Relaxed structures: P4/mbm Hf3Ge2(100) on Fm-3m ScB12(100)

2 cells of Hf3Ge2(100) on 2 of ScB12(100), with [001] along [001]; the film is strained by +4.4% and +0.4% in the plane and −1.1% along its normal. The learned potential PET-MAD placed the film on the substrate, for up to three pairs of terminations. DFT then relaxed up to 6 Å on each side of the interface, with the rest of the substrate held and the rest of the film rigid, and the same atoms of each slab alone.

The interface (72 B, 16 Ge, 24 Hf and 6 Sc atoms), relaxed in r2SCAN+rVV10:
118
Lattice="5.2314 5.2314 0 -5.2314 5.2314 0 0 0 38.4" pbc="T T F"
B -0.286 1.535 7.236
B -1.536 5.518 7.24
B 3.696 5.518 7.24
B -0.286 6.767 7.236
B -0.079 3.167 7.499
B -3.168 5.311 7.496
B 2.064 5.311 7.496
B -0.079 8.398 7.499
Sc -2.551 2.552 7.61
Sc -2.551 7.783 7.61
B 1.001 4.228 8.335
B 1.001 9.46 8.335
B -4.304 6.141 8.445
B 0.927 6.141 8.445
B -0.906 4.305 8.45
B -0.906 9.537 8.45
B -0.81 0.813 8.724
B -0.81 6.045 8.724
B -3.477 3.478 9.687
B -1.708 3.47 9.743
B 1.755 3.478 9.687
B -3.47 6.94 9.741
B 1.762 6.94 9.741
B -1.708 8.702 9.743
B -1.68 1.68 9.896
B -1.68 6.911 9.896
B 0.877 2.649 10.993
B -0.813 2.675 11.032
B -2.65 4.354 10.995
B 2.581 4.354 10.995
Sc 0.005 5.222 11.019
B -2.677 6.044 11.032
B 2.554 6.044 11.032
B -0.813 7.907 11.032
B 0.877 7.881 10.993
Sc 0.005 10.454 11.019
B -1.73 1.73 12.264
B 1.73 1.73 12.264
B -3.502 3.502 12.264
B -1.73 3.502 12.264
B 1.73 3.502 12.264
B 3.502 3.502 12.264
B -1.73 6.961 12.264
B 1.73 6.961 12.264
B -4.404 4.404 13.383
B 0.85 4.381 13.428
B -0.865 0.865 13.464
B 0.92 0.927 13.505
B 4.304 4.311 13.505
B -0.917 4.372 13.452
B 0.86 6.149 13.452
B -0.926 6.158 13.523
Sc 2.52 2.711 14.493
Sc -2.593 2.593 14.556
B 0.056 1.807 14.706
B -0.066 3.517 14.707
B -1.808 5.153 14.746
B 3.424 5.175 14.705
B 1.714 5.297 14.707
B 0.078 7.04 14.746
B -3.524 5.108 14.754
B 0.123 8.756 14.754
B -1.027 1.027 15.804
B 0.93 4.301 15.89
B -1.112 6.343 15.917
B -4.243 4.243 16.13
B 0.638 0.72 16.185
B -0.734 4.588 16.19
B 4.51 4.592 16.185
B 0.643 5.965 16.19
B 1.892 3.339 16.786
B -1.927 1.926 16.865
B -2.135 7.366 16.981
B -3.179 3.178 17.075
B 1.402 1.839 17.258
B -1.499 3.476 17.295
B 3.392 3.828 17.258
B 1.754 6.729 17.295
Hf -2.71 5.275 18.147
Hf -0.044 7.94 18.148
Hf 0.695 4.536 18.433
Ge 0.643 1.829 19.234
Ge 3.402 4.588 19.234
Hf -2.246 2.246 19.274
Hf -4.722 4.722 20.584
Hf -2.183 7.414 20.593
Ge -1.782 4.579 20.674
Ge 0.652 7.014 20.675
Hf 0.03 2.659 21.68
Hf 2.572 5.2 21.68
Ge -3.297 5.901 22.643
Ge -0.67 8.528 22.643
Hf -3.027 3.026 22.838
Hf -0.441 5.671 22.891
Hf -0.445 0.445 24.014
Hf 2.171 3.061 24.014
Ge -0.691 3.304 24.293
Ge 1.925 5.92 24.293
Hf -2.611 5.226 25.215
Hf 0.004 7.842 25.215
Ge 0.696 1.921 26.142
Ge 3.312 4.536 26.142
Hf -2.168 2.168 26.42
Hf 0.448 4.784 26.42
Hf -4.784 4.783 27.575
Hf -2.168 7.399 27.575
Ge -1.927 4.542 27.818
Ge 0.689 7.157 27.818
Hf 0 2.615 28.666
Hf 2.616 5.231 28.666
Ge -3.296 5.909 29.779
Ge -0.68 8.524 29.779
Hf -0.38 5.608 29.92
Hf 2.236 8.224 29.92
Hf 2.031 3.197 30.851
Hf 4.647 5.813 30.851
Ge -0.632 3.245 31.277
Ge 1.983 5.861 31.277

The strained slab of P4/mbm Hf3Ge2(100) alone (16 Ge and 24 Hf atoms), relaxed in r2SCAN+rVV10:
40
Lattice="5.2314 5.2314 0 -5.2314 5.2314 0 0 0 26.88" pbc="T T F"
Hf -2.487 5.418 6.928
Hf -0.189 7.716 6.929
Ge 0.622 1.986 7.697
Ge 3.243 4.607 7.697
Hf 0.439 4.79 7.983
Hf 3.049 7.41 8.017
Hf -2.223 7.452 9.126
Hf 0.416 10.044 9.054
Ge -1.946 4.573 9.402
Ge 0.656 7.174 9.402
Hf -0.057 2.639 10.332
Hf 2.59 5.286 10.332
Ge -3.365 5.963 11.25
Ge -0.734 8.594 11.25
Hf -0.477 5.706 11.542
Hf 2.147 8.313 11.513
Hf 2.133 3.097 12.655
Hf 4.748 5.713 12.655
Ge -0.729 3.341 12.934
Ge 1.887 5.957 12.934
Hf -2.65 5.263 13.857
Hf -0.034 7.878 13.857
Ge 0.658 1.957 14.784
Ge 3.273 4.573 14.784
Hf 0.409 4.82 15.061
Hf 3.025 7.436 15.061
Hf -2.206 7.436 16.216
Hf 0.409 10.051 16.216
Ge -1.966 4.578 16.459
Ge 0.65 7.194 16.459
Hf -0.038 2.651 17.307
Hf 2.577 5.267 17.307
Ge -3.334 5.945 18.421
Ge -0.718 8.561 18.421
Hf -0.419 5.645 18.562
Hf 2.197 8.261 18.562
Hf 1.993 3.233 19.492
Hf 4.609 5.849 19.492
Ge -0.671 3.282 19.919
Ge 1.945 5.897 19.919

The interface (72 B, 16 Ge, 24 Hf and 6 Sc atoms), relaxed in r2SCAN+rVV10:
118
Lattice="5.2314 5.2314 0 -5.2314 5.2314 0 0 0 38.4" pbc="T T F"
B -0.286 1.535 7.148
B -0.286 6.767 7.148
B -1.536 5.518 7.151
B 3.696 5.518 7.151
B -0.079 3.167 7.41
B -3.168 5.311 7.407
B 2.064 5.311 7.407
B -0.079 8.398 7.41
Sc -2.551 2.552 7.521
Sc -2.551 7.783 7.521
B 1.001 4.228 8.246
B 1.001 9.46 8.246
B -0.906 4.305 8.361
B -4.304 6.141 8.356
B 0.927 6.141 8.356
B -0.906 9.537 8.361
B -0.81 0.813 8.636
B -0.81 6.045 8.636
B -3.477 3.478 9.598
B 1.755 3.478 9.598
B -1.708 3.47 9.654
B -3.47 6.94 9.652
B 1.762 6.94 9.652
B -1.708 8.702 9.654
B -1.68 1.68 9.807
B -1.68 6.911 9.807
B 0.877 2.649 10.905
B -0.813 2.675 10.944
B -2.65 4.354 10.906
B 2.581 4.354 10.906
Sc 0.005 5.222 10.931
B -2.677 6.044 10.944
B 2.554 6.044 10.944
B -0.813 7.907 10.944
B 0.877 7.881 10.905
Sc 0.005 10.454 10.931
B -1.73 1.73 12.175
B 1.73 1.73 12.175
B -3.502 3.502 12.175
B -1.73 3.502 12.175
B 1.73 3.502 12.175
B 3.502 3.502 12.175
B -1.73 6.961 12.175
B 1.73 6.961 12.175
B -0.809 0.808 13.242
B -0.833 4.404 13.272
B 0.827 6.065 13.272
B 0.817 9.644 13.283
B 0.937 0.948 13.474
B 0.94 4.292 13.522
B 4.281 4.293 13.477
B -0.919 6.151 13.492
Sc -2.598 7.82 14.402
Sc -2.657 2.66 14.472
B -0.252 1.753 14.619
B -0.255 3.508 14.627
B -1.708 4.992 14.634
B -3.463 5.097 14.616
B 1.722 5.491 14.628
B 3.478 5.487 14.62
B 0.244 6.938 14.635
B 0.134 8.693 14.616
B 1.046 4.185 15.629
B -0.989 6.221 15.633
B 0.687 0.756 15.918
B -4.253 4.253 15.911
B 4.476 4.545 15.916
B -1.066 1.067 15.993
B -0.638 4.543 16.109
B 0.687 5.866 16.112
B 2.033 3.199 16.666
B -1.943 7.176 16.652
B 1.93 8.528 16.926
B -3.615 6.833 17.03
B -1.601 8.848 17.03
B -2.049 2.048 17.1
B -1.595 3.733 17.303
B 1.499 6.823 17.306
Hf -0.2 0.202 18.225
Ge -2.595 5.293 18.361
Ge -0.054 7.833 18.361
Hf 2.51 2.729 18.933
Hf -2.674 2.68 19.42
Hf -0.122 5.362 19.649
Ge 0.074 2.473 19.986
Ge 2.766 5.163 19.988
Hf -3.305 5.722 20.925
Hf -0.484 8.542 20.926
Ge -1.272 3.907 21.773
Ge 1.331 6.51 21.773
Hf -1.042 1.048 22.099
Hf 1.567 3.671 22.098
Hf -3.638 3.645 23.203
Hf -1.034 6.272 23.189
Ge -3.904 6.526 23.489
Ge -1.289 9.141 23.489
Hf -0.594 3.216 24.412
Hf 2.022 5.832 24.412
Ge -2.518 5.142 25.339
Ge 0.098 7.758 25.339
Hf -0.15 0.158 25.616
Hf 2.465 2.773 25.616
Hf -2.759 2.767 26.699
Hf -0.144 5.383 26.699
Ge 0.1 2.522 26.988
Ge 2.715 5.138 26.988
Hf -3.214 5.833 27.925
Hf -0.598 8.449 27.925
Ge -1.304 3.926 28.83
Ge 1.312 6.542 28.83
Hf -1.049 1.052 29.121
Hf 1.567 3.668 29.121
Hf -3.674 3.679 30.219
Hf -1.058 6.295 30.219
Ge -3.887 6.506 30.552
Ge -1.271 9.122 30.552
Hf -0.576 3.195 31.301
Hf 2.04 5.81 31.301

The strained slab of P4/mbm Hf3Ge2(100) alone (16 Ge and 24 Hf atoms), relaxed in r2SCAN+rVV10:
40
Lattice="5.2314 5.2314 0 -5.2314 5.2314 0 0 0 26.88" pbc="T T F"
Ge -2.471 5.098 6.928
Ge 0.144 7.714 6.928
Hf -5.125 5.136 7.354
Hf -2.509 7.751 7.355
Hf -2.741 2.753 8.274
Hf -0.126 5.369 8.274
Ge 0.176 2.451 8.404
Ge 2.791 5.067 8.404
Hf -3.148 5.774 9.558
Hf -0.531 8.391 9.558
Ge -1.219 3.847 10.412
Ge 1.396 6.463 10.412
Hf -0.973 0.985 10.629
Hf 1.642 3.6 10.629
Hf -3.578 3.591 11.837
Hf -0.963 6.206 11.837
Ge -3.856 6.482 12.101
Ge -1.24 9.098 12.101
Hf -0.545 3.173 13.023
Hf 2.07 5.788 13.023
Ge -2.469 5.099 13.95
Ge 0.146 7.714 13.95
Hf -0.102 0.115 14.227
Hf 2.514 2.73 14.227
Hf -2.711 2.724 15.311
Hf -0.095 5.339 15.311
Ge 0.148 2.479 15.6
Ge 2.764 5.095 15.6
Hf -3.166 5.79 16.536
Hf -0.55 8.406 16.536
Ge -1.256 3.883 17.441
Ge 1.36 6.499 17.441
Hf -1 1.009 17.732
Hf 1.615 3.625 17.732
Hf -3.626 3.636 18.831
Hf -1.01 6.251 18.831
Ge -3.839 6.463 19.163
Ge -1.223 9.079 19.163
Hf -0.528 3.151 19.913
Hf 2.088 5.767 19.913

The interface (72 B, 16 Ge, 24 Hf and 6 Sc atoms), relaxed in r2SCAN+rVV10:
118
Lattice="5.2314 5.2314 0 -5.2314 5.2314 0 0 0 38.4" pbc="T T F"
B -0.99 4.23 7.205
B -4.228 6.223 7.209
B 1.003 6.223 7.209
B -0.99 9.461 7.205
B -4.647 4.646 7.277
B 0.585 4.646 7.277
B -0.583 5.811 7.303
B 4.648 5.811 7.303
B -1.966 3.26 8.032
B -3.256 7.198 8.033
B 1.975 7.198 8.033
B -1.966 8.491 8.032
B -3.641 3.64 8.247
B 1.591 3.64 8.247
B -1.581 1.583 8.283
B -1.581 6.814 8.283
B 0.857 2.583 9.448
B -0.845 2.667 9.45
B -2.588 4.377 9.449
B 2.644 4.377 9.449
B -2.67 6.077 9.45
B 2.562 6.077 9.45
B 0.857 7.814 9.448
B -0.845 7.898 9.45
Sc 0.003 5.222 9.681
Sc 0.003 10.453 9.681
B -1.742 1.743 10.704
B 1.714 1.714 10.708
B -3.479 3.48 10.725
B -1.713 3.518 10.707
B 1.753 3.48 10.725
B 3.518 3.518 10.707
B 1.714 6.945 10.708
B -1.742 6.974 10.704
B -0.886 0.886 11.918
B 0.886 0.886 11.918
B -4.345 4.345 11.918
B -0.886 4.345 11.918
B 0.886 4.345 11.918
B 4.345 4.345 11.918
B -0.886 6.117 11.918
B 0.886 6.117 11.918
Sc -2.571 2.603 12.915
B -0.029 1.787 13.147
B -3.438 5.269 13.146
Sc 2.597 2.61 13.223
B 0.041 3.471 13.202
B 1.744 5.208 13.228
B 3.442 5.217 13.167
B -1.755 5.274 13.193
B -0.018 6.973 13.216
B -0.033 8.669 13.193
B 0.846 0.896 14.425
B -4.237 4.302 14.362
B 4.279 6.169 14.379
B 0.954 4.25 14.539
B -0.79 4.445 14.473
B 4.346 4.403 14.479
B -0.977 6.205 14.509
B 0.753 5.975 14.569
B 1.968 8.303 15.164
B 3.335 7.076 15.461
B 1.649 1.746 15.711
B -1.679 3.568 15.7
B 3.484 3.649 15.81
B 1.574 6.804 15.879
B -1.753 6.992 15.855
B 1.698 3.55 15.982
B -3.242 4.409 16.102
Sc -0.164 5.07 16.597
Sc 5.099 5.309 16.647
B 1.023 8.319 16.623
B -2.858 5.919 16.838
B -0.983 2.436 16.932
B -0.712 8.04 16.86
B 0.733 2.408 17.009
B 2.874 6.471 17.063
B 2.644 4.656 17.271
Hf -2.433 3.919 18.22
Hf 0.757 6.939 18.352
Ge -3.9 6.262 18.908
Ge -1.442 8.729 18.921
Hf 1.013 3.775 19.206
Hf 3.656 6.296 19.345
Hf -1.59 6.321 20.467
Hf 0.908 9.045 20.521
Ge -1.354 3.47 20.723
Ge 1.288 6.059 20.823
Hf 0.604 1.626 21.632
Hf 3.144 4.122 21.657
Ge -2.764 4.887 22.584
Ge -0.151 7.484 22.604
Hf 0.093 4.615 22.855
Hf 2.722 7.252 22.887
Hf -2.515 7.247 23.986
Hf 0.101 9.863 23.986
Ge -0.145 2.26 24.264
Ge 2.47 4.876 24.264
Hf -2.066 4.182 25.187
Hf 0.549 6.797 25.187
Ge -3.99 6.107 26.114
Ge -1.375 8.723 26.114
Hf 0.993 3.739 26.391
Hf 3.609 6.355 26.391
Hf -1.623 6.354 27.546
Hf 0.993 8.97 27.546
Ge -1.382 3.497 27.789
Ge 1.234 6.112 27.789
Hf 0.545 1.57 28.637
Hf 3.161 4.186 28.637
Ge -2.75 4.864 29.751
Ge -0.135 7.48 29.751
Hf 0.165 4.564 29.892
Hf 2.781 7.179 29.892
Hf -2.655 7.384 30.823
Hf -0.039 9.999 30.823
Ge -0.087 2.2 31.249
Ge 2.528 4.816 31.249
